Relaxed surfaces of Mn2Mg5O8 (Immm)

Miller indices refer to the conventional cell with roughly a = 6.0 Å, b = 6.0 Å, c = 8.4 Å. A slab's termination, or an adsorbate's site, needn't be the most stable one. Unless it was free, the lattice is the bulk crystal's, which may come from another functional.

A (110) slab (30 Mg, 12 Mn and 48 O atoms), relaxed in r2SCAN+U with the first 30 atoms held:
90
Lattice="5.9722 0 0 -0.0191 11.944 0 0 0 25.1252" pbc="T T F"
O 1.43 1.29 11.429
Mg 0.066 2.915 11.429
O 1.417 4.548 11.386
O 4.675 4.54 11.429
Mn 0.061 5.901 11.429
Mg 3.048 5.901 11.429
O 1.42 7.262 11.429
Mg 0.057 8.887 11.429
O 1.407 10.52 11.386
O 4.665 10.512 11.429
Mn 0.052 11.873 11.429
Mg 3.038 11.873 11.429
O 4.688 1.282 11.472
O 4.678 7.254 11.472
O 0.047 5.915 13.345
O 0.038 11.887 13.345
Mg 1.579 1.404 13.542
Mg 4.566 1.404 13.542
O 0.055 2.868 13.542
Mn 1.575 4.39 13.542
Mg 4.561 4.39 13.542
O 3.094 5.912 13.542
Mg 1.57 7.376 13.542
Mg 4.556 7.376 13.542
O 0.045 8.84 13.542
Mn 1.565 10.362 13.542
Mg 4.551 10.362 13.542
O 3.085 11.884 13.542
O 3.102 2.865 13.739
O 3.093 8.837 13.739
Mn 3.093 2.875 7.236
Mn 3.083 8.846 7.236
O 1.75 1.523 7.274
Mg 0.133 2.912 7.259
O 1.748 4.217 7.296
O 4.442 4.219 7.274
Mg 3.05 5.834 7.26
O 1.741 7.495 7.274
Mg 0.123 8.884 7.259
O 1.738 10.189 7.296
O 4.433 10.191 7.274
Mg 3.041 11.806 7.26
O 4.478 1.492 7.427
O 4.468 7.464 7.427
Mg 1.59 1.403 9.32
Mg 1.623 4.342 9.337
Mg 4.561 4.379 9.321
Mg 1.581 7.375 9.32
Mg 1.613 10.314 9.337
Mg 4.552 10.351 9.321
Mn 4.533 1.437 9.365
O 3.181 2.785 9.421
O 0.147 2.946 9.379
O 3.016 5.82 9.379
Mn 4.523 7.409 9.365
O 3.172 8.757 9.421
O 0.137 8.918 9.379
O 3.006 11.792 9.379
O 5.963 0.009 9.52
O 5.954 5.981 9.52
O 1.728 1.524 15.634
O 4.439 1.531 15.63
Mg 0.093 2.875 15.646
O 4.44 4.241 15.633
Mg 3.087 5.874 15.646
O 1.718 7.496 15.634
O 4.429 7.503 15.63
Mg 0.083 8.847 15.646
O 4.431 10.213 15.633
Mg 3.078 11.846 15.646
Mn 3.089 2.878 15.667
O 1.735 4.229 15.68
Mn 3.079 8.85 15.667
O 1.726 10.201 15.68
O 3.065 2.901 17.634
O 3.056 8.873 17.634
Mg 1.54 1.319 17.679
O 0.128 2.902 17.723
Mg 1.552 4.412 17.711
Mg 4.645 4.43 17.679
O 3.061 5.839 17.722
Mg 1.53 7.291 17.679
O 0.118 8.874 17.723
Mg 1.542 10.384 17.711
Mg 4.635 10.402 17.679
O 3.051 11.811 17.722
Mn 4.641 1.329 17.814
Mn 4.631 7.301 17.814
O 0.133 5.83 18.02
O 0.123 11.802 18.02

A (100) slab (40 Mg, 16 Mn and 64 O atoms), relaxed in r2SCAN+U:
120
Lattice="10.3208 0 0 3.4803 9.7159 0 0 0 26.3447" pbc="T T F"
O 9.595 1.183 7.241
O 7.769 3.776 7.241
O 6.174 6.041 7.241
O 4.349 8.634 7.241
Mg 11.058 2.294 7.429
Mg 9.309 4.779 7.429
Mg 7.638 7.152 7.429
Mg 5.889 9.637 7.429
Mg 8.272 2.191 8.32
Mg 4.852 7.049 8.32
O 10.603 3.831 8.446
O 7.183 8.689 8.446
Mn 6.77 4.767 8.52
Mn 13.671 9.625 8.52
O 1.785 1.257 8.611
O 8.686 6.115 8.611
Mn 5.294 0.094 8.727
Mn 1.874 4.952 8.727
O 5.345 3.763 8.817
O 12.245 8.621 8.817
O 6.798 1.153 8.877
O 3.377 6.011 8.877
O 9.574 1.178 9.889
O 7.758 3.758 9.889
O 6.154 6.036 9.889
O 4.337 8.616 9.889
Mg 2.568 0.01 10.21
Mg 7.776 0.012 10.17
Mg 0.875 2.414 10.21
Mg 6.054 2.458 10.17
Mg 4.356 4.87 10.17
Mg 9.468 4.868 10.21
Mg 2.634 7.316 10.17
Mg 7.776 7.272 10.21
O 4.359 1.109 10.348
O 2.514 3.73 10.348
O 11.26 5.967 10.348
O 9.415 8.588 10.348
O 10.477 3.743 11.64
Mn 6.892 4.852 11.594
O 7.057 8.601 11.64
Mn 13.792 9.71 11.594
Mn 5.164 0.003 11.69
O 6.723 1.1 11.723
O 1.756 1.236 11.658
Mg 3.459 2.435 11.681
O 5.146 3.622 11.707
Mn 1.744 4.861 11.69
O 3.303 5.958 11.723
O 8.656 6.094 11.658
Mg 10.36 7.293 11.681
O 12.046 8.48 11.707
O 4.359 1.115 13.021
O 2.52 3.728 13.021
O 11.26 5.973 13.021
O 9.421 8.586 13.021
Mg 6.025 2.425 13.177
Mg 11.185 2.425 13.168
Mg 4.314 4.854 13.177
Mg 9.475 4.854 13.168
Mg 7.765 7.283 13.168
Mg 12.925 7.283 13.177
Mg 6.054 9.712 13.168
Mg 11.215 9.712 13.177
O 9.52 1.115 13.324
O 7.68 3.728 13.324
O 6.099 5.973 13.324
O 4.26 8.586 13.324
O 1.563 1.1 14.622
O 10.306 3.622 14.638
O 8.463 5.958 14.622
O 6.886 8.48 14.638
Mn 0.004 0.003 14.654
O 6.916 1.236 14.687
Mg 8.62 2.435 14.664
O 5.317 3.743 14.705
Mn 6.904 4.861 14.654
O 3.496 6.094 14.687
Mg 5.199 7.293 14.664
O 12.217 8.601 14.705
Mn 12.052 4.852 14.75
Mn 8.632 9.71 14.75
O 9.52 1.109 15.996
O 7.675 3.73 15.996
O 6.1 5.967 15.996
O 4.255 8.588 15.996
Mg 7.728 0.01 16.134
Mg 6.036 2.414 16.134
Mg 4.308 4.868 16.134
Mg 2.616 7.272 16.134
Mg 2.616 0.012 16.175
Mg 0.894 2.458 16.175
Mg 9.516 4.87 16.175
Mg 7.794 7.316 16.175
O 4.414 1.178 16.455
O 2.597 3.758 16.455
O 11.314 6.036 16.455
O 9.498 8.616 16.455
O 1.637 1.153 17.467
O 10.505 3.763 17.528
O 8.538 6.011 17.467
O 7.085 8.621 17.528
Mn 0.134 0.094 17.618
Mn 7.034 4.952 17.618
O 6.946 1.257 17.733
O 3.525 6.115 17.733
Mn 11.93 4.767 17.825
Mn 8.51 9.625 17.825
O 5.442 3.831 17.899
O 12.343 8.689 17.899
Mg 3.112 2.191 18.024
Mg 10.012 7.049 18.024
Mg 5.898 2.294 18.915
Mg 4.149 4.779 18.915
Mg 12.798 7.152 18.915
Mg 11.049 9.637 18.915
O 4.434 1.183 19.104
O 2.609 3.776 19.104
O 11.335 6.041 19.104
O 9.509 8.634 19.104

A (001) slab (30 Mg, 12 Mn and 48 O atoms), relaxed in r2SCAN+U with the first 30 atoms held:
90
Lattice="6.0123 0 0 0 11.8824 0 0 0 25.0557" pbc="T T F"
O 3.006 2.971 11.38
O 3.006 8.912 11.38
O 3.006 0 11.525
O 3.006 5.941 11.525
Mg 1.503 1.485 11.566
Mg 4.509 1.485 11.566
O 0 2.971 11.607
Mg 1.503 4.456 11.566
Mg 4.509 4.456 11.566
Mg 1.503 7.426 11.566
Mg 4.509 7.426 11.566
O 0 8.912 11.607
Mg 1.503 10.397 11.566
Mg 4.509 10.397 11.566
O 0 0 11.753
O 0 5.941 11.753
Mn 0 0 13.676
Mn 3.006 0 13.676
O 1.332 1.377 13.676
O 4.68 1.377 13.676
Mg 0 2.971 13.676
O 1.332 4.564 13.676
O 4.68 4.564 13.676
Mn 0 5.941 13.676
Mn 3.006 5.941 13.676
O 1.332 7.318 13.676
O 4.68 7.318 13.676
Mg 0 8.912 13.676
O 1.332 10.506 13.676
O 4.68 10.506 13.676
O 0 0 7.145
O 0 5.941 7.145
O 0 2.971 7.325
O 0 8.912 7.325
O 3.006 0 7.369
Mg 1.45 1.423 7.416
Mg 4.562 1.423 7.416
Mg 1.45 4.518 7.416
Mg 4.562 4.518 7.416
O 3.006 5.941 7.369
Mg 1.45 7.364 7.416
Mg 4.562 7.364 7.416
Mg 1.45 10.459 7.416
Mg 4.562 10.459 7.416
O 3.006 2.97 7.484
O 3.006 8.912 7.484
Mg 3.006 0 9.459
O 1.676 1.598 9.469
O 4.337 1.598 9.469
Mn 0 2.97 9.462
Mn 3.006 2.97 9.451
O 1.676 4.343 9.469
O 4.337 4.343 9.469
Mg 3.006 5.941 9.459
O 1.676 7.539 9.469
O 4.337 7.539 9.469
Mn 0 8.912 9.462
Mn 3.006 8.912 9.451
O 1.676 10.284 9.469
O 4.337 10.284 9.469
O 0 0 15.576
O 0 5.941 15.576
Mg 1.518 1.518 15.785
Mg 4.494 1.518 15.785
O 0 2.971 15.771
O 3.006 2.971 15.802
Mg 1.518 4.424 15.785
Mg 4.495 4.424 15.785
Mg 1.518 7.459 15.785
Mg 4.494 7.459 15.785
O 0 8.912 15.771
O 3.006 8.912 15.802
Mg 1.518 10.366 15.785
Mg 4.495 10.366 15.785
O 3.006 0.002 15.864
O 3.006 5.943 15.864
O 1.588 1.659 17.91
O 4.424 1.659 17.91
Mn 3.006 2.97 17.913
O 1.589 4.281 17.912
O 4.423 4.281 17.912
Mg 3.006 5.94 17.912
O 1.589 7.6 17.91
O 4.424 7.6 17.91
Mn 3.006 8.911 17.913
O 1.589 10.223 17.912
O 4.423 10.223 17.912
Mg 3.006 11.881 17.912
Mn 0 2.971 17.955
Mn 0 8.912 17.955

A (013) slab (30 Mg, 12 Mn and 48 O atoms, net moment 0.4 μB), relaxed in r2SCAN+U with the first 48 atoms held:
90
Lattice="6.0123 0 0 3.0062 9.8601 0 0 0 30.7624" pbc="T T F"
Mg 3.006 1.806 11.572
Mg 4.509 6.736 11.572
Mg 7.515 6.736 11.572
O 6.012 8.158 12.039
O 3.006 8.061 12.245
O 1.674 3.246 12.254
O 4.338 3.246 12.254
Mn 3.006 4.49 12.843
Mn 6.012 4.49 12.843
Mg 4.509 9.42 12.843
Mg 7.515 9.42 12.843
O 3.006 0.92 13.442
O 4.338 5.735 13.433
O 7.686 5.735 13.433
O 6.012 0.823 13.648
Mg 1.503 2.245 14.115
Mg 4.509 2.245 14.115
Mg 3.006 7.175 14.115
O 3.006 3.668 14.581
O 6.012 3.57 14.787
O 4.338 8.616 14.797
O 7.686 8.616 14.797
Mn 0 0 15.386
Mn 3.006 0 15.386
Mg 1.503 4.93 15.386
Mg 4.509 4.93 15.386
O 1.332 1.244 15.975
O 4.68 1.244 15.975
O 3.006 6.29 15.984
O 6.012 6.193 16.19
Mg 6.012 2.685 16.657
Mg 4.509 7.615 16.657
Mg 7.515 7.615 16.657
O 3.006 9.037 17.124
O 1.332 4.125 17.339
O 4.68 4.125 17.339
O 6.012 8.94 17.33
Mg 1.503 0.44 17.928
Mg 4.509 0.44 17.928
Mn 3.006 5.37 17.928
Mn 6.012 5.37 17.928
O 6.012 1.8 18.527
O 4.68 6.614 18.517
O 7.345 6.614 18.517
O 3.006 1.702 18.733
Mg 1.503 3.125 19.199
Mg 4.509 3.125 19.199
Mg 6.012 8.055 19.199
O 6.012 7.49 7.231
Mg 4.651 8.761 7.796
Mg 7.374 8.761 7.796
O 3.006 9.858 8.176
O 3.006 0.307 8.262
Mg 6.012 6.59 8.946
Mg 1.487 1.478 9.036
Mg 4.525 1.478 9.036
O 6.012 2.821 9.4
O 3.006 2.772 9.681
O 4.623 7.801 9.658
O 7.401 7.801 9.658
Mg 1.473 3.922 10.331
Mg 4.539 3.922 10.331
Mn 3.006 9.043 10.285
Mn 6.012 9.072 10.286
O 6.012 5.399 10.653
O 1.643 0.451 10.854
O 4.37 0.451 10.854
O 3.006 5.305 11.081
O 6.012 4.539 19.631
O 3.006 4.458 19.869
O 4.574 9.547 19.93
O 7.45 9.547 19.93
Mn 6.012 0.971 20.503
Mg 4.496 5.813 20.473
Mg 7.529 5.813 20.473
Mn 3.006 0.855 20.561
O 1.623 2.1 21.006
O 4.389 2.1 21.006
O 6.012 7.093 20.992
O 3.006 7.211 21.207
Mg 3.006 3.524 21.768
Mg 4.628 8.347 21.811
Mg 7.397 8.347 21.811
O 6.012 9.753 22.102
O 1.613 4.954 22.384
O 4.4 4.954 22.384
Mn 6.012 6.011 23.029
Mn 3.006 6.18 23.014
O 4.571 7.184 23.482
O 7.454 7.184 23.482
